Relaxed surfaces of Ti4B7ZnCd3 (Cmcm)

Miller indices refer to the conventional cell with roughly a = 3.2 Å, b = 72.9 Å, c = 3.0 Å. A slab's termination, or an adsorbate's site, needn't be the most stable one. Unless it was free, the lattice is the bulk crystal's, which may come from another functional.

A (151) slab (70 B, 30 Cd, 40 Ti and 10 Zn atoms), relaxed in r2SCAN with the first 62 atoms held:
150
Lattice="4.4351 0 0 -1.4857 36.2177 0 0 0 27.1788" pbc="T T F"
B 2.304 5.906 11.298
Cd 3.337 13.16 11.3
Cd 1.12 15.329 11.635
B 3.187 29.702 11.618
B 1.271 1.41 11.723
Ti 0.969 30.56 11.75
Ti 3.488 2.279 11.857
B -1.249 31.429 11.884
B 1.271 3.137 11.99
Cd 3.337 17.51 11.972
Cd 1.12 19.679 12.307
B 2.153 26.933 12.309
Ti -0.064 27.8 12.443
B -1.249 34.874 12.417
B 1.271 6.596 12.524
Ti 0.969 35.734 12.55
Ti 3.488 7.366 12.643
Cd 3.337 21.852 12.643
B 2.153 28.678 12.579
B 0.237 0.384 12.684
Zn 1.271 8.904 12.881
Zn 1.12 23.597 12.913
B 2.153 32.117 13.11
B 0.237 3.823 13.215
Cd 3.488 10.649 13.151
Ti 3.337 25.135 13.15
Ti -0.064 32.985 13.244
B 1.12 25.905 13.269
Ti 2.455 4.701 13.351
B 2.153 33.845 13.377
B 0.237 5.568 13.485
Cd 1.271 12.822 13.486
Cd 3.488 14.991 13.822
B 1.12 29.365 13.804
B 3.639 1.072 13.909
Ti -1.098 30.222 13.937
Ti 1.421 1.941 14.044
B 1.12 31.091 14.071
B 3.639 2.799 14.176
Cd 1.271 17.172 14.159
Cd 3.488 19.341 14.494
B 0.086 26.595 14.495
Ti 2.304 27.462 14.629
B 1.12 34.536 14.603
B 3.639 6.258 14.711
Ti -1.098 35.396 14.736
Ti 1.421 7.028 14.83
Cd 1.271 21.514 14.83
B 0.086 28.34 14.765
B 2.605 0.046 14.87
Zn 3.639 8.566 15.067
Zn -0.947 23.259 15.099
Cd 1.421 10.311 15.337
Ti 1.271 24.797 15.337
B 0.086 31.779 15.296
B 2.605 3.485 15.402
Ti 2.304 32.647 15.431
Ti 0.388 4.363 15.537
B -0.947 25.567 15.456
B 0.086 33.507 15.563
B 2.605 5.23 15.671
Cd 3.639 12.484 15.673
B 1.097 2.1 7.477
Ti 3.205 2.93 7.575
B 1.063 3.733 7.716
Ti 2.146 0.204 8.218
B -0.03 1.021 8.229
B 1.009 7.347 8.227
Ti 3.133 8.006 8.241
B -1.444 35.531 8.155
Zn 0.908 9.563 8.419
Cd 3.135 11.146 8.426
B -0.061 4.52 8.741
B 1.963 32.774 8.845
Ti -0.385 33.671 8.908
B 1.881 34.477 8.899
Ti 2.146 5.371 8.962
B -0.088 6.282 9.027
Cd 1.123 13.401 9.118
B 3.355 1.738 9.532
Cd 3.376 15.621 9.466
B 0.912 30.021 9.521
Ti 3.013 30.907 9.606
B 0.846 31.728 9.597
Ti 1.121 2.605 9.734
B 3.353 3.477 9.796
Cd 1.14 17.875 9.822
Cd 3.31 20.108 10.154
Cd 0.947 22.406 10.154
B -0.154 27.269 10.212
B 0.828 35.199 10.206
B 3.336 6.941 10.32
Ti 1.982 28.159 10.306
B -0.204 28.982 10.286
Ti -1.398 36.076 10.396
B 2.309 0.711 10.488
Ti 1.114 7.706 10.46
Zn 3.317 9.247 10.689
Zn 3.155 23.901 10.753
Cd 1.092 10.944 10.898
Ti 0.944 25.505 10.917
B -0.208 32.444 10.9
B 2.304 4.169 11.016
B 3.192 26.257 11.031
Ti 0.085 5.051 11.139
Ti 1.999 33.327 11.091
B -0.215 34.176 11.173
Cd 1.275 14.678 15.964
B -0.948 29.034 16.004
Ti 1.278 29.876 16.087
B 1.577 0.721 16.177
Ti 3.805 1.601 16.245
Cd 3.437 16.944 16.291
B -0.954 30.763 16.28
B 1.585 2.447 16.462
B 2.459 26.261 16.695
Cd 1.311 19.188 16.764
Ti 0.242 27.112 16.779
B -0.968 34.225 16.881
Ti 1.295 35.045 16.883
B 1.569 5.902 16.958
B 2.453 28.011 16.976
B -1.02 35.929 16.962
Ti 3.814 6.656 17.074
Zn 1.616 8.256 17.229
Cd -0.78 21.293 17.155
Zn 1.446 22.946 17.305
B 0.473 3.213 17.526
Ti -0.779 24.474 17.537
Ti 2.769 4.035 17.632
B 2.425 31.477 17.575
Ti 0.258 32.294 17.58
B 2.352 33.183 17.649
B 1.424 25.241 17.678
B 0.465 4.86 17.776
Cd 3.831 9.751 17.833
Cd 1.434 12.067 17.814
Cd 3.442 14.378 18.088
B 1.4 28.729 18.291
Ti -0.779 29.529 18.265
B 1.311 30.43 18.335
Cd 1.147 16.603 18.412
Cd 3.452 18.778 18.888
Ti 2.623 26.789 18.939
B 0.393 25.966 18.979
B 0.293 27.676 19.048
Cd 1.623 21.106 19.628
Zn -0.591 22.67 19.641
Ti 1.606 24.214 19.758
B -0.697 24.874 19.78

A (190) slab (56 B, 24 Cd, 32 Ti and 8 Zn atoms), relaxed in r2SCAN with the first 79 atoms held:
120
Lattice="3.0276 0 0 0 38.6501 0 0 0 31.7614" pbc="T T F"
Cd 0.757 34.303 11.782
B 0.757 12.021 12.112
B 2.271 20.526 12.146
Cd 0.757 24.935 12.099
Ti 2.271 7.367 12.258
Ti 0.757 15.869 12.294
B 2.271 11.215 12.44
B 0.757 19.721 12.474
Cd 2.271 36.951 12.453
Cd 2.271 27.583 12.77
B 2.271 9.596 13.1
B 0.757 18.086 13.14
Ti 0.757 4.939 13.247
Zn 0.757 0.548 13.287
Ti 2.271 13.438 13.284
B 0.757 8.792 13.427
Ti 0.757 21.859 13.353
Cd 0.757 30.227 13.443
B 2.271 17.284 13.467
B 0.757 7.175 14.086
B 2.271 15.666 14.126
Cd 2.271 32.882 14.11
Ti 2.271 2.6 14.2
Ti 0.757 11.021 14.269
Ti 2.271 19.52 14.306
Zn 2.271 23.911 14.266
B 2.271 6.373 14.413
B 0.757 14.863 14.453
Cd 0.757 35.526 14.783
B 2.271 4.738 15.079
B 0.757 13.244 15.113
B 2.271 21.749 15.147
Cd 0.757 26.158 15.101
Ti 2.271 8.59 15.26
Ti 0.757 17.092 15.295
B 0.757 3.933 15.407
B 2.271 12.438 15.442
B 0.757 20.944 15.475
Cd 2.271 38.174 15.454
Cd 2.271 28.806 15.771
B 2.271 10.819 16.101
B 0.757 19.309 16.142
Ti 0.757 6.162 16.249
Zn 0.757 1.77 16.288
Ti 2.271 14.661 16.285
B 0.757 10.015 16.429
Ti 0.757 23.082 16.354
Cd 0.757 31.45 16.444
B 2.271 18.507 16.468
B 0.757 8.398 17.088
B 2.271 16.889 17.127
Cd 2.271 34.105 17.112
Ti 2.271 3.823 17.202
Ti 0.757 12.243 17.271
Ti 2.271 20.743 17.307
Zn 2.271 25.134 17.268
B 2.271 7.596 17.414
B 0.757 16.086 17.455
Cd 0.757 36.749 17.784
B 2.271 5.961 18.081
B 0.757 14.467 18.114
B 2.271 22.972 18.149
Cd 0.757 27.381 18.102
Ti 2.271 9.813 18.261
Ti 0.757 18.315 18.296
B 0.757 5.156 18.409
B 2.271 13.661 18.443
Cd 2.271 0.747 18.455
B 0.757 22.167 18.477
Cd 2.271 30.029 18.773
B 2.271 12.042 19.103
B 0.757 20.532 19.143
Zn 0.757 2.993 19.29
Ti 0.757 7.385 19.25
Ti 2.271 15.884 19.287
B 0.757 11.238 19.43
Cd 0.757 32.673 19.445
B 2.271 19.73 19.47
B 0.757 9.621 20.089
Ti 0.757 19.292 7.368
Zn 2.271 21.421 8.102
Ti 2.271 17.161 8.386
Cd 0.757 23.666 8.985
B 2.271 19.332 9.155
Ti 0.757 14.667 9.378
B 0.757 18.508 9.494
Cd 2.271 26.279 9.625
B 0.757 16.86 10.138
Ti 0.757 20.644 10.34
Cd 0.757 28.908 10.327
Ti 2.271 12.252 10.363
B 2.271 16.056 10.461
Cd 2.271 31.607 10.995
B 2.271 14.444 11.125
Zn 2.271 22.704 11.249
Ti 0.757 9.828 11.349
Ti 2.271 18.299 11.306
B 0.757 13.64 11.454
B 2.271 18.074 20.024
Ti 2.271 5.038 20.204
Cd 2.271 35.338 20.208
Ti 0.757 13.476 20.308
B 0.757 17.262 20.339
B 2.271 8.813 20.411
Cd 0.757 37.952 20.895
B 0.757 15.659 21.019
B 2.271 7.163 21.094
Ti 2.271 11.042 21.304
B 2.271 14.85 21.347
B 0.757 6.36 21.422
Cd 2.271 1.895 21.522
B 2.271 13.228 22.017
Ti 0.757 8.631 22.214
Zn 0.757 4.13 22.311
B 0.757 12.426 22.362
B 0.757 10.81 23.01
Ti 2.271 6.271 23.308
B 2.271 9.994 23.357
B 2.271 8.365 23.957
B 0.757 7.556 24.169

A (081) slab (56 B, 24 Cd, 32 Ti and 8 Zn atoms), relaxed in r2SCAN with the first 76 atoms held:
120
Lattice="3.241 0 0 1.6205 37.7861 0 0 0 30.5562" pbc="T T F"
B 3.241 29.708 11.833
B 3.241 34.325 11.797
B 3.241 20.464 11.901
Ti 1.62 25.088 11.868
Cd 1.62 16.095 12.021
Cd 1.62 6.793 12.07
B 3.241 26.742 12.427
B 3.241 31.364 12.393
Ti 1.62 35.987 12.359
Ti 1.62 22.119 12.461
Cd 3.241 4.225 12.799
Cd 3.241 13.527 12.75
B 3.241 37.642 12.919
B 3.241 23.781 13.023
B 3.241 28.398 12.988
Ti 1.62 33.018 12.953
Ti 1.62 19.242 13.086
Cd 1.62 10.963 13.481
Ti 1.62 30.047 13.546
B 3.241 34.66 13.508
B 3.241 20.803 13.614
B 3.241 25.435 13.583
Zn 1.62 2.067 13.667
Zn 3.241 17.282 14.021
Ti 1.62 27.089 14.143
B 3.241 31.7 14.105
B 3.241 36.333 14.074
Cd 3.241 8.387 14.207
B 3.241 22.475 14.18
Ti 3.241 0.108 14.603
Ti 1.62 24.117 14.736
B 3.241 28.738 14.701
B 3.241 33.355 14.665
B 3.241 19.494 14.769
Cd 1.62 5.823 14.938
Cd 1.62 15.125 14.889
Ti 1.62 35.016 15.227
Ti 1.62 21.149 15.329
B 3.241 25.772 15.295
B 3.241 30.393 15.261
Cd 3.241 12.556 15.618
Cd 3.241 3.254 15.667
Ti 1.62 32.048 15.821
B 3.241 36.671 15.787
B 3.241 22.81 15.891
B 3.241 27.428 15.856
Ti 1.62 18.271 15.954
Cd 1.62 9.992 16.349
Ti 1.62 29.077 16.413
B 3.241 33.69 16.376
Zn 1.62 1.097 16.535
B 3.241 19.832 16.482
B 3.241 24.465 16.451
Zn 3.241 16.312 16.889
B 3.241 35.363 16.942
B 3.241 21.505 17.048
Ti 1.62 26.118 17.011
B 3.241 30.73 16.973
Cd 3.241 7.416 17.075
B 3.241 32.385 17.533
Ti 1.62 36.924 17.47
B 3.241 18.524 17.637
Ti 1.62 23.147 17.603
B 3.241 27.767 17.569
Cd 1.62 4.852 17.806
Cd 1.62 14.154 17.757
B 3.241 29.423 18.129
Ti 1.62 34.046 18.095
Ti 1.62 20.178 18.197
B 3.241 24.801 18.163
Cd 3.241 2.284 18.535
Cd 3.241 11.586 18.486
B 3.241 26.457 18.723
Ti 1.62 31.077 18.689
B 3.241 35.701 18.655
B 3.241 21.84 18.759
Ti 1.62 21.434 7.348
B 3.241 22.804 7.94
Zn 3.241 19.321 8.119
B 3.241 24.418 8.475
Cd 1.62 17.137 9.023
B 3.241 21.447 9.04
Ti 1.62 26.075 9.003
Ti 1.62 23.128 9.595
B 3.241 27.747 9.613
Cd 3.241 14.553 9.725
Ti 1.62 20.228 10.194
B 3.241 24.773 10.155
B 3.241 29.333 10.154
Cd 1.62 11.965 10.451
B 3.241 26.419 10.697
Ti 1.62 31.025 10.684
B 3.241 21.782 10.75
Zn 3.241 18.245 11.138
Cd 3.241 9.351 11.197
B 3.241 23.457 11.318
Ti 1.62 28.068 11.264
B 3.241 32.701 11.292
B 3.241 32.709 19.238
B 3.241 23.464 19.264
Ti 1.62 28.097 19.293
Zn 1.62 0.134 19.418
Cd 1.62 9.029 19.36
B 3.241 34.384 19.806
Ti 1.62 25.14 19.873
B 3.241 29.746 19.86
Cd 3.241 6.414 20.105
B 3.241 26.832 20.402
B 3.241 31.392 20.401
Ti 1.62 35.937 20.362
Cd 1.62 3.826 20.831
B 3.241 28.418 20.943
Ti 1.62 33.037 20.961
Cd 3.241 1.242 21.533
B 3.241 34.718 21.517
Ti 1.62 30.09 21.553
B 3.241 31.747 22.081
Zn 3.241 36.844 22.437
B 3.241 33.361 22.616
Ti 1.62 34.731 23.208
